Relaxed surfaces of CoCuSn2Zr2 (I-42d)

Miller indices refer to the conventional cell with roughly a = 6.2 Å, c = 12.3 Å. A slab's termination, or an adsorbate's site, needn't be the most stable one. Unless it was free, the lattice is the bulk crystal's, which may come from another functional.

A (100) slab (6 Co, 6 Cu, 12 Sn and 12 Zr atoms), relaxed in RPBE:
36
Lattice="6.2374 0 0 0 12.4307 0 0 0 24.3561" pbc="T T F"
Cu 0.054 6.206 7.657
Co 6.162 0.041 7.788
Sn 1.659 1.609 8.936
Sn 1.611 7.856 8.949
Sn 4.691 4.602 8.951
Sn 4.54 10.795 8.964
Zr 4.766 1.464 9.079
Zr 1.362 10.874 9.135
Zr 1.741 4.699 9.154
Zr 4.643 7.793 9.195
Cu 0.033 3.113 10.611
Co 3.115 6.213 10.648
Co 6.214 9.318 10.65
Cu 3.095 12.427 10.63
Zr 1.534 7.765 12.078
Sn 4.661 1.557 12.176
Sn 1.58 4.662 12.178
Zr 4.616 4.662 12.178
Sn 4.661 7.766 12.18
Sn 1.555 10.877 12.178
Zr 4.765 10.877 12.178
Zr 1.534 1.558 12.278
Co 6.214 0.005 13.706
Co 3.115 3.11 13.709
Cu 0.033 6.21 13.745
Cu 3.095 9.327 13.726
Zr 4.643 1.53 15.162
Zr 1.741 4.624 15.202
Zr 1.362 10.88 15.221
Zr 4.766 7.859 15.277
Sn 1.611 1.467 15.407
Sn 4.691 4.721 15.405
Sn 1.659 7.714 15.42
Sn 4.54 10.958 15.392
Co 6.162 9.282 16.568
Cu 0.054 3.117 16.699

A (100) slab with C added as an adsorbate (1 C, 6 Co, 6 Cu, 12 Sn and 12 Zr atoms), relaxed in RPBE with the first 22 atoms held:
37
Lattice="6.2374 0 0 0 12.4307 0 0 0 24.3561" pbc="T T F"
Cu 0.054 6.206 6.407
Co 6.162 0.041 6.538
Sn 1.659 1.609 7.686
Sn 4.691 4.602 7.701
Sn 1.611 7.856 7.699
Sn 4.54 10.795 7.714
Zr 4.766 1.464 7.829
Zr 1.741 4.699 7.904
Zr 4.643 7.793 7.945
Zr 1.362 10.874 7.885
Cu 0.033 3.113 9.361
Co 3.115 6.213 9.398
Co 6.214 9.318 9.4
Cu 3.095 12.427 9.38
Zr 1.534 7.765 10.828
Sn 4.661 1.557 10.926
Sn 1.58 4.662 10.928
Zr 4.616 4.662 10.928
Sn 4.661 7.766 10.93
Sn 1.555 10.877 10.928
Zr 4.765 10.877 10.928
Zr 1.534 1.558 11.028
Co 6.216 0.002 12.488
Co 3.068 3.12 12.463
Cu 0.033 6.206 12.489
Cu 3.121 9.317 12.476
Zr 4.517 1.454 13.951
Zr 1.748 4.649 13.977
Zr 1.537 10.948 13.989
Sn 1.499 1.565 14.076
Sn 4.691 4.702 14.132
Zr 4.773 7.828 14.071
Sn 4.683 10.879 14.102
Sn 1.664 7.719 14.155
C 3.053 12.417 14.667
Co 6.14 9.173 15.361
Cu 0.024 3.159 15.516

A (100) slab with C added as an adsorbate (1 C, 6 Co, 6 Cu, 12 Sn and 12 Zr atoms), relaxed in RPBE with the first 22 atoms held:
37
Lattice="6.2374 0 0 0 12.4307 0 0 0 24.3561" pbc="T T F"
Cu 0.054 6.206 6.407
Co 6.162 0.041 6.538
Sn 1.659 1.609 7.686
Sn 4.691 4.602 7.701
Sn 1.611 7.856 7.699
Sn 4.54 10.795 7.714
Zr 4.766 1.464 7.829
Zr 1.741 4.699 7.904
Zr 4.643 7.793 7.945
Zr 1.362 10.874 7.885
Cu 0.033 3.113 9.361
Co 3.115 6.213 9.398
Co 6.214 9.318 9.4
Cu 3.095 12.427 9.38
Zr 1.534 7.765 10.828
Sn 4.661 1.557 10.926
Sn 1.58 4.662 10.928
Zr 4.616 4.662 10.928
Sn 4.661 7.766 10.93
Sn 1.555 10.877 10.928
Zr 4.765 10.877 10.928
Zr 1.534 1.558 11.028
Co 3.133 3.096 12.491
Cu 6.228 6.226 12.488
Cu 3.068 9.328 12.477
Co 0.036 12.428 12.462
Zr 4.993 1.813 13.919
Sn 2.001 1.175 14.014
Zr 1.459 4.512 13.996
Zr 4.724 7.898 14.032
Zr 1.218 10.724 13.955
Sn 4.503 4.846 14.143
Sn 4.451 11.07 14.109
Sn 1.602 7.67 14.208
C 6.108 3.394 14.901
Co 6.045 9.304 15.355
Cu 0.88 2.255 16.03

A (001) slab (4 Co, 4 Cu, 8 Sn and 8 Zr atoms), relaxed in r2SCAN with the first 10 atoms held:
24
Lattice="6.1526 0 0 0 6.1526 0 0 0 27.2679" pbc="T T F"
Sn 4.614 1.543 12.1
Zr 1.538 1.623 12.1
Zr 4.614 4.53 12.1
Sn 1.538 4.609 12.1
Cu 0 0 13.634
Co 3.076 3.076 13.634
Sn 1.543 1.538 15.167
Zr 4.53 1.538 15.167
Zr 1.623 4.614 15.167
Sn 4.609 4.614 15.167
Co 0 0 7.826
Sn 1.649 1.621 8.938
Sn 4.504 4.532 8.938
Zr 4.796 1.518 9.095
Zr 1.357 4.635 9.095
Cu 3.076 0 10.56
Co 0 3.076 10.602
Co 3.076 0 16.678
Cu 0 3.076 16.716
Zr 1.532 1.355 18.155
Zr 4.621 4.797 18.155
Sn 4.652 1.547 18.332
Sn 1.501 4.606 18.332
Cu 3.076 3.076 19.555

A (100) slab (8 Co, 8 Cu, 16 Sn and 16 Zr atoms), relaxed in r2SCAN:
48
Lattice="6.1526 0 0 0 12.2679 0 0 0 27.3053" pbc="T T F"
Cu 0.043 6.121 7.694
Co 6.081 0.053 7.822
Sn 1.638 1.582 8.936
Sn 4.634 4.547 8.939
Sn 1.572 7.74 8.922
Sn 4.488 10.663 8.947
Zr 4.7 1.451 9.055
Zr 1.715 4.631 9.133
Zr 1.359 10.719 9.112
Zr 4.565 7.698 9.171
Cu 0.031 3.075 10.576
Co 3.064 6.129 10.593
Co 6.136 9.198 10.605
Cu 3.064 12.26 10.59
Zr 1.523 7.662 12.001
Sn 4.613 1.537 12.136
Sn 1.545 4.597 12.145
Zr 4.537 4.604 12.095
Sn 4.604 7.669 12.137
Sn 1.536 10.735 12.138
Zr 4.701 10.74 12.092
Zr 1.534 1.533 12.184
Co 3.077 3.066 13.643
Cu 3.072 9.199 13.65
Co 0 0.001 13.662
Cu 6.148 6.136 13.656
Zr 4.61 1.534 15.122
Sn 1.536 1.53 15.169
Zr 1.625 4.595 15.214
Sn 4.613 4.6 15.167
Sn 1.528 7.666 15.169
Zr 1.46 10.731 15.21
Sn 4.621 10.738 15.16
Zr 4.599 7.672 15.304
Cu 6.14 3.075 16.715
Co 3.059 6.137 16.7
Co 6.14 9.206 16.712
Cu 3.107 12.26 16.73
Zr 1.489 7.637 18.134
Zr 4.436 4.615 18.193
Zr 4.792 10.704 18.173
Zr 1.624 1.616 18.25
Sn 4.715 1.485 18.369
Sn 1.412 4.672 18.358
Sn 4.649 7.595 18.383
Sn 1.558 10.788 18.366
Co 3.005 3.014 19.483
Cu 3.119 9.214 19.611

A (001) slab (4 Co, 4 Cu, 8 Sn and 8 Zr atoms), relaxed in r2SCAN with the first 12 atoms held:
24
Lattice="6.1526 0 0 0 6.1526 0 0 0 25.7344" pbc="T T F"
Cu 0 0 10.567
Co 3.076 3.076 10.567
Sn 1.543 1.538 12.1
Zr 4.53 1.538 12.1
Zr 1.623 4.614 12.1
Sn 4.609 4.614 12.1
Co 3.076 0 13.634
Cu 0 3.076 13.634
Zr 1.538 1.453 15.167
Sn 4.614 1.533 15.167
Sn 1.538 4.62 15.167
Zr 4.614 4.699 15.167
Cu 3.076 0 7.573
Co 0 3.076 7.779
Sn 4.585 1.489 8.955
Sn 1.568 4.663 8.955
Zr 1.508 1.704 9.085
Zr 4.645 4.448 9.085
Co 0 0 16.657
Cu 3.076 3.076 16.723
Zr 4.696 1.423 18.166
Zr 1.457 4.73 18.166
Sn 1.546 1.561 18.32
Sn 4.607 4.592 18.32

A (112) slab (6 Co, 6 Cu, 12 Sn and 12 Zr atoms), relaxed in r2SCAN with the first 12 atoms held:
36
Lattice="7.5202 0 0 0 8.7011 0 0 0 23.9233" pbc="T T F"
Sn 2.511 4.347 11.049
Sn 6.271 6.529 11.049
Sn 2.507 0.004 11.054
Sn 6.267 2.172 11.054
Co 0 0 11.939
Co 3.76 2.175 11.939
Cu 0 4.351 11.939
Cu 3.76 6.526 11.939
Zr 5.046 0.06 12.777
Zr 1.285 2.115 12.777
Zr 4.976 4.291 12.875
Zr 1.216 6.586 12.875
Sn 1.288 2.231 7.704
Sn 4.99 4.397 7.679
Sn 1.23 6.48 7.679
Sn 5.048 8.645 7.704
Cu 2.513 0.004 8.306
Cu 6.273 2.171 8.306
Co 2.515 4.353 8.426
Co 6.275 6.523 8.426
Zr 0.001 4.381 9.224
Zr 3.761 6.495 9.224
Zr 3.761 2.217 9.294
Zr 0.001 8.66 9.294
Sn 7.484 0.012 14.603
Sn 3.724 2.163 14.603
Sn 0.028 4.34 14.593
Sn 3.788 6.536 14.593
Co 5.028 4.343 15.506
Co 1.268 6.534 15.506
Cu 4.998 0.006 15.603
Cu 1.238 2.169 15.603
Zr 6.184 2.302 16.289
Zr 2.565 4.446 16.269
Zr 6.325 6.43 16.269
Zr 2.424 8.574 16.289

A (101) slab (4 Co, 4 Cu, 8 Sn and 8 Zr atoms), relaxed in r2SCAN with the first 9 atoms held:
24
Lattice="6.1526 0 0 -3.0763 6.8621 0 0 0 25.312" pbc="T T F"
Co 0 6.845 10.937
Zr 1.538 4.823 11.549
Sn -1.538 4.787 11.62
Cu 0 2.725 12.312
Zr 1.623 0.664 13
Sn 4.609 0.664 13
Cu 3.076 5.466 13.687
Sn 1.538 3.404 14.379
Zr 4.614 3.368 14.45
Sn -1.533 3.465 7.473
Zr 1.581 3.656 7.706
Cu 0.013 1.439 8.219
Sn 1.583 6.269 8.835
Zr -1.472 6.06 8.953
Co 3.033 4.109 9.607
Sn 1.582 2.011 10.245
Zr 4.55 2.05 10.242
Co 2.998 1.317 15.053
Zr 1.352 6.198 15.698
Sn -1.609 6.064 15.874
Co -0.067 4.006 16.253
Zr 1.485 1.981 16.927
Sn 4.404 2.17 17.301
Cu 5.921 0.078 17.743

A (110) slab (6 Co, 6 Cu, 12 Sn and 12 Zr atoms), relaxed in r2SCAN:
36
Lattice="7.5202 0 0 -2.4864 7.0972 0 0 0 25.9961" pbc="T T F"
Sn 3.755 2.695 7.434
Sn -1.282 6.201 7.429
Cu 3.717 0.024 7.604
Zr 6.258 1.02 7.616
Zr 1.224 4.361 7.704
Co 6.293 3.493 7.763
Co 2.477 3.579 9.715
Zr 5.013 4.346 9.655
Sn 2.557 6.203 9.725
Cu -2.473 7.085 9.722
Zr 2.578 0.932 9.756
Sn 0.044 2.631 9.805
Sn 3.769 2.657 11.899
Cu -1.236 3.548 11.932
Zr 1.307 4.505 11.85
Sn -1.226 6.217 11.896
Co 1.289 7.095 11.91
Zr 6.236 0.831 11.975
Zr 2.476 0.831 14.021
Sn 0.009 2.657 14.097
Cu 2.524 3.548 14.064
Zr 5.067 4.505 14.146
Sn 2.534 6.217 14.1
Co -2.471 7.095 14.086
Zr 6.339 0.932 16.24
Sn 3.804 2.631 16.191
Co 6.237 3.579 16.281
Zr 1.253 4.346 16.341
Sn -1.203 6.203 16.272
Cu 1.287 7.085 16.274
Co 2.533 3.493 18.233
Zr 4.984 4.361 18.292
Cu 7.477 0.024 18.392
Zr 2.498 1.02 18.38
Sn -0.005 2.695 18.562
Sn 2.478 6.201 18.567

A (103) slab (8 Co, 8 Cu, 16 Sn and 16 Zr atoms), relaxed in r2SCAN with the first 18 atoms held:
48
Lattice="6.1526 0 0 -3.0763 11.0815 0 0 0 28.1942" pbc="T T F"
Co 3.076 0.833 11.757
Zr 4.614 2.893 12.23
Sn 1.538 2.959 12.186
Cu 3.076 5.093 12.609
Zr -1.453 7.223 13.034
Sn 1.533 7.223 13.034
Cu 3.076 9.353 13.46
Zr 1.538 0.472 13.839
Sn 4.614 0.405 13.883
Co 0 2.531 14.311
Zr 1.453 4.661 14.737
Sn 4.62 4.661 14.737
Co 0 6.791 15.163
Sn -1.538 8.916 15.591
Zr 1.538 8.85 15.635
Cu 0 11.05 16.014
Sn 1.533 2.099 16.44
Zr 4.699 2.099 16.44
Co 3.07 1.887 7.71
Sn 1.394 3.894 7.742
Zr 4.393 3.76 8.072
Co 3.032 5.893 8.556
Sn 1.609 8.102 8.712
Zr -1.464 7.985 8.875
Cu 3.143 10.177 9.225
Sn 4.7 1.169 9.601
Zr 1.694 1.323 9.648
Cu 0 3.385 10.059
Zr 1.579 5.582 10.393
Sn -1.494 5.518 10.52
Co -0.042 7.675 10.894
Sn -1.501 9.803 11.325
Zr 1.47 9.77 11.313
Cu 3.09 4.222 16.88
Sn 1.566 6.329 17.287
Zr -1.521 6.439 17.264
Co 3.02 8.485 17.728
Sn 1.556 10.622 18.124
Zr -1.613 10.594 18.165
Co -0.03 1.655 18.537
Zr 1.546 3.637 19.034
Sn 4.64 3.892 19.054
Cu 0.051 5.945 19.394
Zr 1.696 8.087 19.733
Sn -1.486 8.041 19.943
Cu 0.008 10.228 20.23
Zr 4.662 1.399 20.476
Sn 1.534 1.243 20.755

A (102) slab (10 Co, 10 Cu, 20 Sn and 20 Zr atoms), relaxed in r2SCAN:
60
Lattice="6.1526 0 0 0 17.3759 0 0 0 23.8074" pbc="T T F"
Sn 1.469 4.429 7.384
Sn 1.475 8.678 7.426
Sn 1.571 17.373 7.442
Sn 1.613 13.003 7.506
Cu 3.035 2.225 7.572
Zr 4.512 4.494 7.619
Zr 4.469 8.683 7.644
Cu 3.084 15.192 7.593
Zr 4.742 0.019 7.659
Zr 4.683 12.913 7.68
Co 3.107 6.556 7.78
Co 3.088 10.831 7.79
Co 6.076 0.005 9.67
Zr 1.556 2.121 9.74
Sn 4.634 2.212 9.702
Cu 0.011 4.359 9.712
Zr 1.686 6.528 9.741
Zr 1.579 10.893 9.657
Co 6.102 13.034 9.709
Zr 1.448 15.194 9.676
Sn 4.628 15.179 9.708
Sn 4.669 6.539 9.816
Cu 0.011 8.679 9.76
Sn 4.659 10.832 9.801
Zr 4.586 0.056 11.79
Sn 1.522 -0.001 11.858
Co 3.089 2.166 11.851
Sn 1.529 4.337 11.904
Zr 4.513 4.337 11.904
Sn 1.522 8.676 11.949
Cu 3.065 10.853 11.945
Sn 1.522 13.025 11.904
Zr 4.671 13.025 11.904
Cu 3.065 15.197 11.862
Co 3.089 6.508 11.957
Zr 4.586 8.619 12.017
Sn 4.669 2.136 13.992
Sn 4.659 15.219 14.007
Cu 0.011 17.371 14.048
Zr 1.686 2.147 14.066
Cu 0.011 4.316 14.095
Sn 4.634 6.463 14.105
Zr 1.556 6.554 14.067
Co 6.076 8.67 14.137
Zr 1.448 10.856 14.131
Sn 4.628 10.872 14.1
Co 6.102 13.017 14.099
Zr 1.579 15.158 14.151
Co 3.107 2.119 16.027
Co 3.088 15.22 16.018
Zr 4.742 8.656 16.148
Zr 4.683 13.138 16.127
Zr 4.512 4.181 16.188
Cu 3.035 6.45 16.236
Cu 3.084 10.859 16.215
Zr 4.469 17.367 16.164
Sn 1.613 13.048 16.301
Sn 1.469 4.246 16.424
Sn 1.571 8.677 16.365
Sn 1.475 17.373 16.382

A (105) slab (20 Co, 20 Cu, 40 Sn and 40 Zr atoms), relaxed in r2SCAN:
120
Lattice="6.1526 0 0 0 33.1191 0 0 0 26.3952" pbc="T T F"
Sn 1.575 5.356 7.521
Zr 4.712 5.295 7.701
Co 6.117 0.7 8.032
Sn 4.629 12.23 8.019
Co 3.095 17.242 8.028
Sn 1.477 28.868 7.98
Zr 4.614 28.674 8.232
Zr 1.624 12.032 8.263
Cu 3.113 7.353 8.404
Cu 6.127 24.031 8.424
Sn 1.443 19.214 8.47
Sn 4.455 2.55 8.557
Zr 1.317 2.582 8.741
Zr 4.441 19.026 8.755
Cu 0.075 14.171 8.919
Cu 3.096 30.79 8.906
Sn 4.524 25.933 9.062
Sn 1.554 9.303 9.165
Zr 4.614 9.532 9.234
Zr 1.468 26.178 9.191
Co 6.067 4.56 9.569
Sn 4.735 16.164 9.719
Co 3.098 20.985 9.674
Sn 1.597 32.773 9.716
Zr 1.727 16.29 9.805
Zr 4.751 32.86 9.807
Co 3.062 11.375 10.123
Co 6.095 27.967 10.085
Sn 1.574 23.051 10.181
Zr 1.54 6.466 10.413
Sn 4.619 6.579 10.422
Zr 4.645 22.985 10.412
Cu 0.042 18.229 10.632
Cu 3.041 1.7 10.654
Sn 1.604 13.415 10.934
Zr 4.573 13.39 10.899
Zr 1.439 29.981 10.878
Sn 4.614 29.989 10.924
Cu 3.057 25.088 11.13
Cu 0.006 8.542 11.235
Zr 1.622 20.313 11.416
Sn 1.516 3.694 11.545
Zr 4.575 3.761 11.491
Sn 4.71 20.215 11.526
Co 3.109 15.395 11.766
Co 6.125 31.964 11.77
Sn 1.522 27.097 12.041
Zr 4.671 27.08 12.018
Zr 1.633 10.515 12.08
Sn 4.632 10.538 12.101
Co 0.003 22.269 12.31
Co 3.061 5.683 12.388
Sn 4.579 0.833 12.648
Zr 4.641 17.294 12.644
Sn 1.565 17.389 12.643
Zr 1.501 0.74 12.652
Cu 0.038 12.539 12.899
Cu 3.051 29.093 12.877
Zr 1.453 24.219 13.123
Sn 1.536 7.67 13.232
Sn 4.613 24.244 13.163
Zr 4.529 7.695 13.272
Cu 6.127 2.821 13.518
Cu 3.115 19.374 13.497
Sn 1.503 31.081 13.748
Zr 4.577 31.174 13.743
Sn 4.642 14.525 13.753
Zr 1.565 14.62 13.751
Co 6.138 26.231 14.007
Co 3.079 9.645 14.085
Sn 1.556 21.376 14.294
Zr 4.709 21.399 14.316
Zr 1.595 4.834 14.377
Sn 4.598 4.816 14.354
Co 0.032 16.519 14.629
Co 3.049 33.069 14.626
Sn 4.592 28.22 14.85
Sn 1.633 11.698 14.869
Zr 1.498 28.152 14.904
Zr 4.699 11.601 14.98
Cu 3.082 23.372 15.16
Cu 6.133 6.826 15.265
Sn 1.538 1.925 15.471
Zr 4.515 1.933 15.518
Zr 1.497 18.524 15.496
Sn 4.68 18.499 15.462
Cu 6.117 30.214 15.741
Cu 3.119 13.685 15.764
Zr 1.569 8.929 15.984
Sn 1.543 25.334 15.973
Zr 4.616 25.448 15.982
Sn 4.65 8.863 16.214
Co 3.019 3.947 16.311
Co 6.138 20.539 16.272
Zr 4.804 15.623 16.59
Zr 1.675 32.173 16.588
Co 0.022 10.929 16.721
Sn 1.659 15.749 16.676
Sn 4.673 32.259 16.68
Co 2.99 27.354 16.826
Zr 4.545 5.736 17.204
Zr 1.538 22.382 17.162
Sn 4.63 22.611 17.23
Sn 1.447 5.981 17.333
Cu 0.02 1.124 17.49
Cu 3.152 17.743 17.476
Zr 1.364 12.888 17.64
Zr 4.393 29.332 17.654
Sn 1.379 29.363 17.838
Sn 4.519 12.7 17.925
Cu 3.051 7.883 17.971
Cu 0.037 24.561 17.991
Zr 4.7 19.882 18.132
Zr 1.538 3.239 18.164
Sn 4.553 3.045 18.415
Co 0.019 14.671 18.367
Sn 1.553 19.683 18.376
Co 3.041 31.214 18.363
Zr 1.636 26.618 18.694
Sn 4.651 26.558 18.874

A (111) slab (10 Co, 10 Cu, 20 Sn and 20 Zr atoms), relaxed in r2SCAN with the first 20 atoms held:
60
Lattice="8.7011 0 0 -4.3506 13.0165 0 0 0 25.3107" pbc="T T F"
Co 0 7.235 11.091
Cu 4.351 7.235 11.091
Zr -2.115 8.701 11.547
Sn -0.004 2.171 11.607
Sn 4.354 2.174 11.6
Zr 2.115 8.661 11.66
Cu 2.175 3.618 12.116
Co 6.526 3.618 12.116
Zr -0.06 5.083 12.572
Sn -2.179 11.572 12.625
Sn 2.179 11.57 12.632
Zr 4.41 5.043 12.685
Co 0 0 13.141
Cu 4.351 0 13.141
Zr 6.586 1.465 13.597
Zr 2.115 1.425 13.71
Sn 0.004 7.955 13.651
Sn 4.347 7.952 13.657
Cu -2.175 9.399 14.166
Co 2.175 9.399 14.166
Sn 4.356 3.723 7.641
Sn 0.019 3.838 7.701
Cu 6.524 5.139 8.063
Co 2.216 5.066 8.195
Zr 4.276 6.543 8.577
Sn 2.221 0.082 8.724
Sn 6.484 0.106 8.736
Zr 0.067 6.644 8.705
Cu 0.003 1.477 8.966
Co 4.363 1.497 9.066
Sn 4.389 9.418 9.448
Zr 2.23 2.96 9.486
Sn -0.024 9.459 9.513
Zr 6.48 2.932 9.588
Cu 2.189 10.816 9.995
Co -2.168 10.871 10.077
Zr -0.031 12.253 10.53
Sn 2.174 5.809 10.637
Sn 6.526 5.808 10.603
Zr 4.398 12.233 10.588
Zr 4.282 10.88 14.635
Sn 6.541 4.344 14.698
Sn 2.164 4.393 14.655
Zr 0.087 10.849 14.725
Co 4.362 5.794 15.197
Cu -0.011 5.826 15.276
Sn 4.367 0.831 15.643
Sn -0.027 0.745 15.691
Zr -2.283 7.218 15.731
Zr 2.256 7.284 15.676
Co 2.163 2.201 16.186
Cu 6.528 2.222 16.317
Zr 0.121 3.569 16.648
Zr 4.25 3.709 16.611
Sn -2.139 10.103 16.826
Sn 2.156 10.053 16.827
Co 0.019 11.711 17.062
Cu 4.357 11.568 17.183
Zr 2.255 0.063 17.532
Zr 2.064 12.881 17.584

A (213) slab (10 Co, 10 Cu, 20 Sn and 20 Zr atoms), relaxed in r2SCAN with the first 22 atoms held:
60
Lattice="7.5202 0 0 2.5169 13.5255 0 0 0 26.3478" pbc="T T F"
Co 3.76 10.495 11.206
Sn 3.755 1.405 11.489
Zr 5.046 8.234 11.46
Cu 7.52 12.594 11.777
Zr 8.806 10.218 11.999
Sn 7.51 3.503 12.066
Cu 1.243 1.168 12.347
Sn 3.75 5.595 12.635
Zr 4.976 12.291 12.664
Co 5.003 3.267 12.918
Sn 7.515 7.695 13.2
Zr 6.219 0.98 13.266
Co 1.243 5.366 13.489
Zr 2.529 3.105 13.743
Sn 3.755 9.801 13.772
Cu 5.003 7.465 14.059
Zr 6.289 5.088 14.282
Sn 7.51 11.899 14.349
Cu 8.763 9.564 14.63
Sn 1.233 0.466 14.917
Zr 2.459 7.162 14.947
Co 5.003 11.663 15.201
Sn 2.507 0.132 7.643
Cu 6.307 11.37 7.829
Sn 6.21 2.218 8.201
Zr 7.575 8.968 8.353
Co 0.075 0.019 8.496
Sn 2.546 4.282 8.848
Zr 3.631 11.217 8.797
Co 3.784 2.021 8.973
Sn 6.261 6.525 9.112
Zr 7.527 13.287 9.161
Cu 7.536 4.199 9.405
Zr 1.238 1.778 9.693
Sn 2.567 8.602 9.718
Cu 3.774 6.299 9.996
Zr 5.043 3.939 10.359
Sn 6.232 10.727 10.388
Co 7.538 8.452 10.633
Zr 1.219 6.13 10.946
Sn 2.487 12.821 10.973
Sn 4.973 2.578 15.493
Zr 6.206 9.35 15.54
Co 6.24 0.259 15.791
Sn 1.215 4.614 16.031
Zr 2.566 11.493 16.057
Cu 2.445 2.323 16.428
Sn 5.041 6.653 16.554
Zr 6.265 13.512 16.55
Cu 6.257 4.356 17.007
Zr 7.387 1.942 17.211
Sn 8.758 8.925 17.332
Co 2.53 6.5 17.463
Zr 3.673 4.282 17.717
Co 6.215 8.499 17.838
Sn 5.237 10.97 17.873
Zr 7.646 6.331 18.191
Sn 8.647 12.936 18.329
Cu 2.66 10.817 18.549
Zr 3.893 8.254 18.659
